Relaxed point defects in Ru4SiGe3 (R3)

Each is one defect in a periodic cell, named by the atoms that it adds and removes. Nearby atoms may have rearranged, and its site needn't be the most stable one. Unless it was free, the lattice is the bulk crystal's, which may come from another functional.

One interstitial Ge atom (Ge25Ru32Si8, charge +2, atomic moments summing to 2.1 μB), relaxed in r2SCAN:
65
Lattice="-6.8443 -3.9516 -5.515 -6.8443 3.9516 5.515 0 7.9031 -5.515" pbc="T T T"
Ru -6.806 3.935 -9.982
Ge -5.139 4.216 -7.852
Ge -7.404 2.257 -7.83
Ge -7.928 5.222 -7.799
Ru -6.824 -0.054 -7.26
Ru -3.441 5.868 -7.301
Ru -10.26 5.857 -7.217
Ru -5.956 2.446 -5.86
Ru -8.523 3.845 -5.873
Ru -6.042 5.387 -5.892
Ge -4.538 7.155 -5.163
Ge -7.392 -1.678 -5.094
Ge -5.131 0.271 -5.082
Ge -7.942 1.315 -5.083
Ge -4.033 4.249 -5.083
Ge -10.871 4.267 -5.124
Ge -8.503 6.155 -5.071
Ge -1.638 6.16 -5.076
Ge -11.348 7.215 -4.949
Ru -10.305 1.908 -4.594
Ru -3.46 1.941 -4.486
Ru -6.8 7.872 -4.475
Si -6.83 3.913 -4.172
Ru -9.424 4.397 -3.156
Ru -6.002 -1.452 -3.091
Ru -8.605 -0.033 -3.082
Ru -6.032 1.466 -3.104
Ru -2.516 4.38 -3.101
Ru -11.954 5.834 -3.068
Ru -5.071 5.843 -3.15
Ru -2.567 7.296 -3.106
Ru -9.428 7.351 -3.113
Ge -4.029 0.278 -2.387
Ge -1.64 2.194 -2.362
Ge -4.549 3.261 -2.352
Ge -7.428 6.242 -2.397
Ge -8.574 2.248 -2.338
Ge -11.4 3.262 -2.346
Ge -5.156 8.143 -2.307
Ge -7.982 9.195 -2.327
Ge -10.996 0.325 -1.87
Ru -6.918 3.937 -1.807
Si -6.847 -0.006 -1.359
Si -10.253 5.862 -1.385
Si -3.388 5.862 -1.424
Ru -2.46 0.34 -0.498
Ru -2.515 3.4 -0.377
Ru -9.439 3.461 -0.386
Ru -6.042 6.582 -0.407
Ru -8.584 7.851 -0.354
Ru -9.304 0.493 -0.264
Ru -11.942 1.913 -0.303
Ru -5.105 1.973 -0.287
Ru -6.023 9.423 -0.345
Ge -5.495 4.408 0.057
Ge -8.039 5.338 0.4
Ge -7.455 2.278 0.466
Ge -3.245 1.47 1.362
Si -10.24 1.987 1.379
Si -6.877 7.937 1.384
Si -3.952 3.622 1.48
Ru -8.529 3.857 2.333
Ru -5.928 2.467 2.449
Ru -5.985 5.352 2.357
Si -6.892 3.888 4.144

One interstitial Ge atom (Ge25Ru32Si8, charge -2), relaxed in r2SCAN:
65
Lattice="-6.8443 -3.9516 -5.515 -6.8443 3.9516 5.515 0 7.9031 -5.515" pbc="T T T"
Ru -6.795 3.996 -10.071
Ge -7.999 5.321 -7.881
Ge -7.511 2.325 -7.817
Ge -5.21 4.222 -7.729
Ru -10.342 5.998 -7.324
Ru -6.941 -0.03 -7.218
Ru -3.473 5.855 -7.202
Ru -8.6 3.99 -5.919
Ru -6.061 2.541 -5.819
Ru -6.106 5.469 -5.828
Ge -8.001 1.315 -5.163
Ge -7.489 -1.595 -5.072
Ge -5.178 0.367 -5.077
Ge -10.883 4.264 -5.077
Ge -4.049 4.34 -5.096
Ge -8.595 6.269 -5.088
Ge -1.743 6.251 -5.039
Ge -4.626 7.267 -5.044
Ru -10.226 1.988 -4.552
Ge -11.272 7.195 -4.605
Ru -3.493 2.042 -4.534
Ru -6.92 7.912 -4.487
Si -6.939 4.001 -4.117
Ru -8.386 -0.04 -3.175
Ru -9.374 4.433 -3.156
Ru -5.947 -1.477 -3.089
Ru -6.025 1.54 -3.09
Ru -2.593 4.532 -3.128
Ru -5.173 5.899 -3.091
Ru -2.653 7.454 -3.108
Ru -9.497 7.356 -3.004
Ru -12.008 5.774 -2.918
Ge -10.568 0.52 -2.661
Ge -1.84 2.325 -2.405
Ge -4.171 0.273 -2.289
Ge -8.487 2.294 -2.345
Ge -11.415 3.348 -2.287
Ge -4.577 3.352 -2.288
Ge -7.459 6.27 -2.301
Ge -5.169 8.194 -2.322
Ge -8.042 9.195 -2.324
Ru -6.864 3.979 -1.7
Si -6.826 0.014 -1.36
Si -3.471 5.958 -1.407
Si -10.247 5.849 -1.348
Si -12.075 -0.316 -1.173
Ru -2.697 0.528 -0.385
Ru -9.567 0.559 -0.372
Ru -2.701 3.425 -0.38
Ru -9.511 3.497 -0.432
Ru -12.005 2.006 -0.305
Ru -5.241 1.954 -0.309
Ru -5.992 6.449 -0.317
Ru -8.507 7.898 -0.3
Ru -5.989 9.384 -0.313
Ge -7.572 2.296 0.428
Ge -5.184 4.269 0.438
Ge -8.026 5.331 0.41
Si -3.504 1.955 1.342
Si -10.337 2.046 1.401
Si -6.844 7.89 1.427
Ru -8.848 3.91 2.243
Ru -6.085 2.467 2.422
Ru -5.999 5.424 2.522
Ge -7.427 4.068 4.054

One interstitial Ge atom (Ge25Ru32Si8, charge +3, atomic moments summing to 1.1 μB), loosely relaxed in r2SCAN:
65
Lattice="-6.8443 -3.9516 -5.515 -6.8443 3.9516 5.515 0 7.9031 -5.515" pbc="T T T"
Ru -6.833 3.928 -9.993
Ge -5.135 4.217 -7.851
Ge -7.406 2.256 -7.831
Ge -7.93 5.231 -7.795
Ru -6.827 -0.05 -7.255
Ru -3.435 5.871 -7.295
Ru -10.261 5.867 -7.21
Ru -5.957 2.445 -5.859
Ru -8.526 3.85 -5.872
Ru -6.043 5.381 -5.892
Ge -4.545 7.145 -5.17
Ge -7.394 -1.673 -5.088
Ge -5.127 0.273 -5.083
Ge -7.942 1.312 -5.087
Ge -10.869 4.266 -5.121
Ge -4.028 4.252 -5.088
Ge -8.501 6.161 -5.072
Ge -1.652 6.152 -5.076
Ge -11.355 7.219 -4.958
Ru -10.3 1.907 -4.588
Ru -3.461 1.948 -4.488
Ru -6.798 7.877 -4.482
Si -6.831 3.912 -4.17
Ru -5.071 5.845 -3.152
Ru -5.993 -1.456 -3.094
Ru -8.587 -0.036 -3.079
Ru -6.032 1.474 -3.107
Ru -9.413 4.402 -3.149
Ru -2.508 4.387 -3.103
Ru -11.957 5.84 -3.079
Ru -2.568 7.298 -3.101
Ru -9.421 7.353 -3.112
Ge -4.024 0.281 -2.395
Ge -1.637 2.199 -2.375
Ge -4.542 3.275 -2.364
Ge -7.426 6.229 -2.391
Ge -8.584 2.241 -2.336
Ge -11.397 3.272 -2.339
Ge -5.159 8.144 -2.307
Ge -7.974 9.197 -2.331
Ge -11 0.335 -1.871
Ru -6.911 3.907 -1.795
Si -6.835 -0.009 -1.363
Si -10.256 5.87 -1.387
Si -3.399 5.858 -1.419
Ru -2.473 0.361 -0.476
Ru -2.523 3.388 -0.387
Ru -9.443 3.462 -0.386
Ru -6.032 6.561 -0.405
Ru -8.576 7.848 -0.358
Ru -6.025 9.418 -0.352
Ru -9.309 0.495 -0.263
Ru -11.946 1.914 -0.301
Ru -5.087 1.959 -0.336
Ge -5.53 4.379 0.118
Ge -8.048 5.343 0.398
Ge -7.457 2.271 0.454
Ge -3.278 1.461 1.382
Si -10.243 1.985 1.382
Si -6.87 7.926 1.381
Si -3.911 3.628 1.486
Ru -8.53 3.859 2.337
Ru -5.913 2.477 2.426
Ru -5.992 5.371 2.377
Si -6.888 3.885 4.135

One interstitial Ru atom (Ge24Ru33Si8, charge +2), loosely relaxed in r2SCAN:
65
Lattice="-6.8443 -3.9516 -5.515 -6.8443 3.9516 5.515 0 7.9031 -5.515" pbc="T T T"
Ru -6.834 3.959 -9.964
Ge -7.406 2.299 -7.847
Ge -5.102 4.229 -7.842
Ge -7.948 5.244 -7.806
Ru -3.417 5.955 -7.265
Ru -6.832 0.021 -7.224
Ru -10.255 5.903 -7.19
Ru -5.927 2.534 -5.905
Ru -8.489 3.927 -5.82
Ru -6.009 5.45 -5.838
Ge -5.135 0.328 -5.19
Ge -7.457 -1.644 -5.11
Ge -7.948 1.392 -5.084
Ge -10.844 4.312 -5.059
Ge -4.011 4.282 -5.085
Ge -1.639 6.234 -5.066
Ge -11.388 7.268 -5.06
Ge -8.544 6.198 -4.997
Ge -4.323 7.102 -4.727
Ru -10.249 2.029 -4.469
Ru -3.394 2.003 -4.521
Ru -6.843 7.911 -4.373
Si -6.811 3.908 -4.092
Ru -6.126 1.478 -3.251
Ru -8.671 -0.043 -3.154
Ru -6.01 -1.465 -3.131
Ru -2.536 4.436 -3.101
Ru -9.352 4.488 -3.082
Ru -11.933 5.896 -3.102
Ru -9.436 7.435 -3.089
Ru -5.101 5.831 -2.963
Ru -2.575 7.398 -3.049
Ge -3.77 0.358 -2.808
Ge -8.521 2.288 -2.355
Ge -10.91 0.321 -2.279
Ge -1.643 2.288 -2.308
Ge -11.354 3.339 -2.303
Ge -4.551 3.269 -2.271
Ge -7.441 6.275 -2.274
Ge -5.139 8.206 -2.251
Ge -7.927 9.259 -2.318
Ru -6.848 3.948 -1.688
Si -10.244 5.933 -1.387
Si -7.341 -0.151 -1.341
Si -3.368 5.887 -1.323
Ru -5.183 0.004 -1.136
Ru -9.427 3.437 -0.351
Ru -2.57 3.521 -0.364
Ru -8.546 7.91 -0.352
Ru -9.388 0.514 -0.314
Ru -2.497 0.549 -0.327
Ru -11.962 1.937 -0.318
Ru -5.966 6.508 -0.301
Ru -6.013 9.42 -0.317
Ru -5.001 2.107 -0.124
Ge -7.934 5.306 0.399
Ge -7.389 2.336 0.467
Ge -5.125 4.379 0.482
Si -10.259 1.939 1.378
Si -6.849 7.937 1.407
Si -3.299 2.021 1.465
Ru -8.378 3.942 2.377
Ru -5.986 5.504 2.45
Ru -5.923 2.543 2.495
Si -6.799 4.005 4.188

One interstitial Ru atom (Ge24Ru33Si8, charge +1, atomic moments summing to 1 μB), relaxed in r2SCAN:
65
Lattice="-6.8443 -3.9516 -5.515 -6.8443 3.9516 5.515 0 7.9031 -5.515" pbc="T T T"
Ru -6.838 3.955 -9.967
Ge -7.407 2.296 -7.849
Ge -5.104 4.227 -7.844
Ge -7.952 5.238 -7.81
Ru -3.425 5.951 -7.284
Ru -6.828 0.019 -7.22
Ru -10.256 5.898 -7.192
Ru -5.925 2.53 -5.909
Ru -6.011 5.444 -5.853
Ru -8.485 3.924 -5.819
Ge -5.137 0.324 -5.185
Ge -7.46 -1.645 -5.108
Ge -7.944 1.395 -5.078
Ge -10.841 4.314 -5.064
Ge -4.012 4.286 -5.082
Ge -1.654 6.241 -5.073
Ge -11.388 7.269 -5.059
Ge -8.531 6.201 -5
Ge -4.346 7.101 -4.714
Ru -10.248 2.032 -4.467
Ru -3.396 2 -4.524
Ru -6.849 7.943 -4.359
Si -6.801 3.91 -4.097
Ru -8.665 -0.041 -3.153
Ru -6.123 1.482 -3.249
Ru -6.017 -1.465 -3.128
Ru -2.53 4.425 -3.106
Ru -9.35 4.488 -3.087
Ru -11.932 5.892 -3.104
Ru -9.435 7.427 -3.091
Ru -2.58 7.388 -3.045
Ru -5.089 5.811 -2.942
Ge -3.76 0.352 -2.801
Ge -8.522 2.287 -2.352
Ge -10.91 0.319 -2.284
Ge -1.64 2.283 -2.303
Ge -11.35 3.341 -2.299
Ge -4.547 3.262 -2.269
Ge -7.432 6.278 -2.277
Ge -5.144 8.202 -2.253
Ge -7.93 9.262 -2.321
Ru -6.849 3.944 -1.691
Si -10.243 5.931 -1.389
Si -7.339 -0.16 -1.334
Si -3.36 5.877 -1.32
Ru -5.182 0.007 -1.131
Ru -9.433 3.435 -0.354
Ru -2.568 3.532 -0.363
Ru -9.393 0.508 -0.328
Ru -2.505 0.565 -0.317
Ru -11.966 1.933 -0.32
Ru -5.972 6.515 -0.297
Ru -8.543 7.911 -0.347
Ru -6.014 9.422 -0.315
Ru -5.004 2.117 -0.125
Ge -7.937 5.307 0.392
Ge -7.391 2.343 0.466
Ge -5.128 4.387 0.483
Si -10.259 1.936 1.369
Si -6.852 7.941 1.41
Si -3.302 2.028 1.465
Ru -8.366 3.94 2.364
Ru -5.916 2.549 2.502
Ru -5.983 5.509 2.453
Si -6.799 4.011 4.187

One interstitial Si atom (Ge24Ru32Si9, charge +2, atomic moments summing to 2.1 μB), relaxed in r2SCAN:
65
Lattice="-6.8443 -3.9516 -5.515 -6.8443 3.9516 5.515 0 7.9031 -5.515" pbc="T T T"
Ru -6.855 3.944 -9.955
Ge -7.407 2.316 -7.797
Ge -5.118 4.243 -7.824
Ge -7.997 5.276 -7.78
Ru -3.484 6.037 -7.263
Ru -6.819 0.029 -7.216
Ru -10.292 5.889 -7.189
Ru -5.958 2.481 -5.809
Ru -8.511 3.936 -5.795
Ru -5.973 5.395 -5.812
Ge -7.499 -1.66 -5.085
Ge -7.988 1.366 -5.094
Ge -10.867 4.315 -5.051
Ge -4.002 4.259 -5.063
Ge -5.147 0.308 -5.03
Ge -8.555 6.243 -5.033
Ge -1.656 6.22 -5.039
Ge -11.408 7.264 -5.04
Ge -4.334 7.199 -4.664
Ru -6.772 7.902 -4.581
Ru -10.294 2.016 -4.49
Ru -3.385 1.985 -4.485
Si -6.836 3.919 -4.069
Ru -8.742 -0.037 -3.214
Ru -6.066 -1.482 -3.076
Ru -9.385 4.505 -3.076
Ru -2.511 4.461 -3.116
Ru -11.956 5.908 -3.074
Ru -9.448 7.458 -3.104
Ru -6.054 1.43 -2.988
Ru -5.129 5.832 -2.957
Ru -2.569 7.416 -3.022
Ge -3.733 0.619 -2.477
Ge -8.615 2.316 -2.36
Ge -10.957 0.296 -2.279
Ge -1.592 2.321 -2.336
Ge -11.385 3.33 -2.272
Ge -4.548 3.348 -2.292
Ge -7.469 6.272 -2.28
Ge -7.979 9.279 -2.321
Ge -5.168 8.189 -2.212
Ru -6.871 3.929 -1.68
Si -7.437 0.135 -1.418
Si -10.261 5.957 -1.369
Si -3.38 5.891 -1.332
Si -5.328 -0.373 -1.167
Ru -2.606 3.485 -0.398
Ru -8.562 7.91 -0.375
Ru -2.515 0.519 -0.296
Ru -9.458 0.561 -0.345
Ru -12.014 1.955 -0.288
Ru -5.065 1.953 -0.318
Ru -9.459 3.467 -0.339
Ru -5.998 6.468 -0.296
Ru -6.049 9.411 -0.302
Ge -7.42 2.339 0.435
Ge -7.962 5.293 0.422
Ge -5.123 4.287 0.456
Si -10.292 1.999 1.389
Si -3.416 2.029 1.416
Si -6.874 7.93 1.405
Ru -5.943 2.463 2.42
Ru -8.436 3.919 2.415
Ru -6.004 5.463 2.436
Si -6.794 3.944 4.18

One interstitial Si atom (Ge24Ru32Si9, charge +1, atomic moments summing to 1 μB), relaxed in r2SCAN:
65
Lattice="-6.8443 -3.9516 -5.515 -6.8443 3.9516 5.515 0 7.9031 -5.515" pbc="T T T"
Ru -6.85 3.944 -9.956
Ge -7.399 2.321 -7.797
Ge -5.113 4.241 -7.82
Ge -8 5.274 -7.784
Ru -3.485 6.047 -7.252
Ru -6.817 0.03 -7.219
Ru -10.289 5.875 -7.181
Ru -5.971 2.483 -5.806
Ru -8.516 3.938 -5.794
Ru -5.974 5.392 -5.813
Ge -7.501 -1.657 -5.082
Ge -7.992 1.369 -5.086
Ge -4.004 4.247 -5.065
Ge -5.145 0.321 -5.011
Ge -10.869 4.323 -5.047
Ge -8.556 6.244 -5.036
Ge -1.653 6.219 -5.039
Ge -11.407 7.259 -5.04
Ge -4.334 7.201 -4.679
Ru -6.772 7.903 -4.596
Ru -10.295 2.025 -4.494
Ru -3.356 1.975 -4.49
Si -6.838 3.92 -4.071
Ru -8.785 -0.047 -3.229
Ru -6.066 -1.497 -3.082
Ru -9.375 4.506 -3.072
Ru -2.51 4.464 -3.121
Ru -11.944 5.906 -3.077
Ru -9.449 7.464 -3.107
Ru -5.127 5.839 -2.962
Ru -2.568 7.411 -3.024
Ru -6.06 1.412 -2.936
Ge -3.731 0.629 -2.471
Ge -8.61 2.306 -2.359
Ge -10.97 0.285 -2.269
Ge -1.59 2.323 -2.347
Ge -11.38 3.333 -2.27
Ge -4.544 3.339 -2.301
Ge -7.468 6.273 -2.279
Ge -7.983 9.287 -2.321
Ge -5.17 8.191 -2.21
Ru -6.864 3.927 -1.682
Si -7.462 0.12 -1.441
Si -10.257 5.962 -1.366
Si -3.38 5.89 -1.334
Si -5.347 -0.363 -1.179
Ru -2.6 3.491 -0.414
Ru -8.565 7.913 -0.386
Ru -2.507 0.527 -0.291
Ru -9.461 0.562 -0.343
Ru -12.012 1.965 -0.287
Ru -5.052 1.962 -0.311
Ru -9.453 3.462 -0.339
Ru -5.999 6.468 -0.296
Ru -6.059 9.41 -0.295
Ge -7.413 2.338 0.43
Ge -7.952 5.284 0.421
Ge -5.117 4.29 0.458
Si -10.293 2 1.395
Si -3.411 2.037 1.421
Si -6.88 7.931 1.402
Ru -5.946 2.463 2.42
Ru -8.436 3.915 2.418
Ru -6.005 5.464 2.439
Si -6.797 3.942 4.182

Ru in place of one Ge atom (Ge23Ru33Si8, charge -2), relaxed in r2SCAN:
64
Lattice="-6.8443 -3.9516 -5.515 -6.8443 3.9516 5.515 0 7.9031 -5.515" pbc="T T T"
Ru -6.838 3.994 -9.953
Ru -5.146 4.043 -7.895
Ge -7.41 2.326 -7.841
Ge -7.933 5.264 -7.812
Ru -10.262 5.916 -7.254
Ru -6.902 -0.015 -7.211
Ru -3.512 5.929 -7.225
Ru -5.972 2.568 -5.868
Ru -6.009 5.481 -5.912
Ru -8.565 3.947 -5.831
Ge -7.451 -1.608 -5.06
Ge -5.132 0.33 -5.083
Ge -7.979 1.355 -5.079
Ge -10.882 4.265 -5.068
Ge -4.027 4.282 -5.14
Ge -8.578 6.246 -5.059
Ge -1.7 6.244 -5.046
Ge -11.409 7.269 -5.001
Ge -4.559 7.302 -5.037
Ru -10.28 1.957 -4.478
Ru -3.407 1.985 -4.508
Ru -6.881 7.897 -4.478
Si -6.872 3.991 -4.109
Ru -11.975 5.624 -3.17
Ru -8.533 -0.042 -3.11
Ru -6.029 1.497 -3.118
Ru -9.345 4.455 -3.076
Ru -2.579 4.461 -3.109
Ru -5.162 5.888 -3.111
Ru -2.614 7.401 -3.052
Ru -9.498 7.474 -3.069
Ru -5.922 -1.46 -3.033
Ge -10.876 0.314 -2.328
Ge -4.018 0.372 -2.305
Ge -8.545 2.266 -2.304
Ge -1.722 2.272 -2.314
Ge -11.396 3.293 -2.319
Ge -4.562 3.317 -2.321
Ge -7.472 6.264 -2.305
Ge -5.134 8.201 -2.317
Ge -7.978 9.274 -2.284
Ru -6.848 3.944 -1.7
Si -6.865 0.035 -1.366
Si -10.315 5.947 -1.398
Si -3.453 5.906 -1.373
Ru -9.434 0.523 -0.358
Ru -6.035 9.414 -0.384
Ru -2.539 0.508 -0.32
Ru -5.134 1.922 -0.341
Ru -11.982 1.974 -0.334
Ru -9.456 3.445 -0.32
Ru -2.632 3.465 -0.342
Ru -5.964 6.439 -0.35
Ru -8.522 7.896 -0.312
Ge -5.135 4.238 0.439
Ge -7.462 2.3 0.451
Ge -7.968 5.275 0.451
Si -10.331 1.937 1.407
Si -3.428 1.975 1.387
Si -6.818 7.896 1.391
Ru -5.97 2.495 2.404
Ru -8.555 3.901 2.444
Ru -6.042 5.431 2.413
Si -6.845 3.951 4.156

Ru in place of one Ge atom (Ge23Ru33Si8, charge -1, atomic moments summing to 1 μB), relaxed in r2SCAN:
64
Lattice="-6.8443 -3.9516 -5.515 -6.8443 3.9516 5.515 0 7.9031 -5.515" pbc="T T T"
Ru -6.842 3.997 -9.948
Ru -5.142 4.046 -7.895
Ge -7.415 2.327 -7.838
Ge -7.941 5.269 -7.813
Ru -6.896 -0.019 -7.212
Ru -10.269 5.913 -7.247
Ru -3.509 5.919 -7.228
Ru -5.962 2.567 -5.871
Ru -6.008 5.469 -5.915
Ru -8.559 3.944 -5.833
Ge -7.458 -1.607 -5.064
Ge -5.134 0.327 -5.084
Ge -7.975 1.354 -5.074
Ge -10.88 4.27 -5.074
Ge -4.025 4.284 -5.131
Ge -8.578 6.243 -5.056
Ge -1.699 6.244 -5.049
Ge -11.412 7.27 -5.006
Ge -4.561 7.301 -5.038
Ru -10.278 1.964 -4.478
Ru -3.412 1.983 -4.506
Ru -6.881 7.899 -4.48
Si -6.871 3.987 -4.106
Ru -11.977 5.637 -3.165
Ru -8.536 -0.045 -3.104
Ru -6.028 1.497 -3.116
Ru -9.347 4.453 -3.083
Ru -2.569 4.459 -3.107
Ru -5.154 5.886 -3.11
Ru -2.612 7.402 -3.059
Ru -9.499 7.474 -3.071
Ru -5.922 -1.473 -3.041
Ge -10.876 0.314 -2.324
Ge -4.018 0.369 -2.305
Ge -8.542 2.266 -2.306
Ge -1.722 2.269 -2.308
Ge -11.389 3.293 -2.311
Ge -4.56 3.318 -2.319
Ge -7.469 6.265 -2.308
Ge -5.138 8.201 -2.32
Ge -7.973 9.276 -2.288
Ru -6.849 3.948 -1.7
Si -6.862 0.033 -1.368
Si -10.314 5.945 -1.395
Si -3.448 5.905 -1.372
Ru -6.039 9.41 -0.38
Ru -9.433 0.519 -0.349
Ru -2.542 0.512 -0.321
Ru -5.134 1.926 -0.341
Ru -11.988 1.97 -0.331
Ru -9.458 3.447 -0.327
Ru -2.632 3.471 -0.34
Ru -5.966 6.442 -0.346
Ru -8.53 7.896 -0.32
Ge -7.461 2.304 0.448
Ge -5.134 4.24 0.441
Ge -7.97 5.278 0.447
Si -10.325 1.942 1.404
Si -3.431 1.976 1.389
Si -6.831 7.896 1.391
Ru -5.967 2.499 2.404
Ru -8.557 3.903 2.437
Ru -6.037 5.436 2.417
Si -6.849 3.951 4.154

Ru in place of one Si atom (Ge24Ru33Si7, charge -2), relaxed in r2SCAN:
64
Lattice="-6.8443 -3.9516 -5.515 -6.8443 3.9516 5.515 0 7.9031 -5.515" pbc="T T T"
Ru -6.846 3.953 -10.001
Ge -7.434 2.294 -7.894
Ge -5.107 4.251 -7.881
Ge -7.982 5.309 -7.884
Ru -6.836 0.014 -7.228
Ru -10.264 5.912 -7.227
Ru -3.438 5.929 -7.234
Ru -5.986 2.583 -5.921
Ru -8.491 3.915 -5.901
Ru -6.055 5.42 -5.901
Ge -7.442 -1.634 -5.082
Ge -5.131 0.322 -5.11
Ge -7.952 1.392 -5.062
Ge -10.875 4.285 -5.118
Ge -4.062 4.266 -5.063
Ge -8.516 6.205 -5.057
Ge -1.701 6.228 -5.081
Ge -11.388 7.265 -5.088
Ge -4.551 7.288 -5.126
Ru -10.273 1.98 -4.525
Ru -3.418 1.965 -4.519
Ru -6.845 7.911 -4.515
Ru -6.823 3.966 -3.902
Ru -5.125 5.901 -3.17
Ru -5.958 -1.444 -3.099
Ru -8.583 -0.018 -3.119
Ru -6.053 1.509 -3.102
Ru -2.544 4.436 -3.102
Ru -9.355 4.464 -3.146
Ru -11.927 5.879 -3.125
Ru -9.41 7.423 -3.095
Ru -2.605 7.418 -3.103
Ge -10.868 0.334 -2.301
Ge -4.03 0.349 -2.324
Ge -8.523 2.298 -2.315
Ge -1.693 2.279 -2.302
Ge -11.378 3.324 -2.312
Ge -4.589 3.334 -2.326
Ge -7.42 6.206 -2.326
Ge -5.122 8.199 -2.327
Ge -7.96 9.242 -2.302
Si -6.865 0.003 -1.393
Ru -6.847 3.917 -1.414
Si -10.254 5.924 -1.394
Si -3.422 5.929 -1.401
Ru -6.044 9.405 -0.362
Ru -9.382 0.513 -0.331
Ru -2.532 0.522 -0.334
Ru -11.966 1.944 -0.33
Ru -5.066 1.92 -0.325
Ru -9.496 3.447 -0.324
Ru -2.594 3.478 -0.343
Ru -5.967 6.494 -0.329
Ru -8.56 7.876 -0.328
Ge -7.455 2.306 0.464
Ge -5.131 4.249 0.467
Ge -7.957 5.29 0.474
Si -10.274 1.975 1.394
Si -3.412 1.989 1.395
Si -6.844 7.919 1.387
Ru -5.953 2.495 2.406
Ru -8.553 3.919 2.436
Ru -6.019 5.456 2.431
Si -6.84 3.946 4.141

Ru in place of one Si atom (Ge24Ru33Si7, charge -1, atomic moments summing to 1 μB), relaxed in r2SCAN:
64
Lattice="-6.8443 -3.9516 -5.515 -6.8443 3.9516 5.515 0 7.9031 -5.515" pbc="T T T"
Ru -6.848 3.954 -10.001
Ge -7.438 2.294 -7.885
Ge -5.107 4.257 -7.883
Ge -7.984 5.307 -7.879
Ru -6.84 0.012 -7.229
Ru -10.269 5.919 -7.233
Ru -3.436 5.93 -7.237
Ru -5.983 2.566 -5.899
Ru -8.495 3.914 -5.89
Ru -6.055 5.412 -5.898
Ge -7.445 -1.637 -5.083
Ge -5.125 0.311 -5.115
Ge -7.958 1.382 -5.066
Ge -10.877 4.282 -5.116
Ge -4.056 4.268 -5.066
Ge -8.52 6.209 -5.061
Ge -1.704 6.229 -5.079
Ge -11.387 7.269 -5.083
Ge -4.552 7.283 -5.122
Ru -10.274 1.981 -4.52
Ru -3.426 1.966 -4.514
Ru -6.844 7.907 -4.512
Ru -6.83 3.963 -3.904
Ru -9.358 4.47 -3.151
Ru -5.125 5.89 -3.159
Ru -5.964 -1.445 -3.103
Ru -8.569 -0.015 -3.109
Ru -6.049 1.503 -3.122
Ru -2.545 4.439 -3.101
Ru -11.94 5.887 -3.114
Ru -9.413 7.428 -3.096
Ru -2.605 7.416 -3.102
Ge -10.866 0.338 -2.303
Ge -4.029 0.346 -2.325
Ge -8.521 2.302 -2.321
Ge -1.695 2.278 -2.303
Ge -11.378 3.326 -2.312
Ge -4.583 3.329 -2.328
Ge -7.426 6.211 -2.328
Ge -5.122 8.196 -2.326
Ge -7.959 9.243 -2.302
Si -6.856 0.003 -1.39
Ru -6.844 3.93 -1.427
Si -10.253 5.923 -1.393
Si -3.427 5.927 -1.397
Ru -6.034 9.408 -0.359
Ru -9.379 0.514 -0.332
Ru -2.538 0.521 -0.336
Ru -11.965 1.938 -0.331
Ru -5.077 1.92 -0.329
Ru -9.489 3.455 -0.331
Ru -2.596 3.475 -0.343
Ru -5.963 6.494 -0.332
Ru -8.557 7.877 -0.328
Ge -7.456 2.307 0.466
Ge -5.122 4.247 0.464
Ge -7.96 5.3 0.474
Si -10.27 1.979 1.39
Si -3.416 1.985 1.391
Si -6.839 7.919 1.388
Ru -5.953 2.494 2.413
Ru -8.547 3.921 2.432
Ru -6.016 5.458 2.42
Si -6.836 3.953 4.139
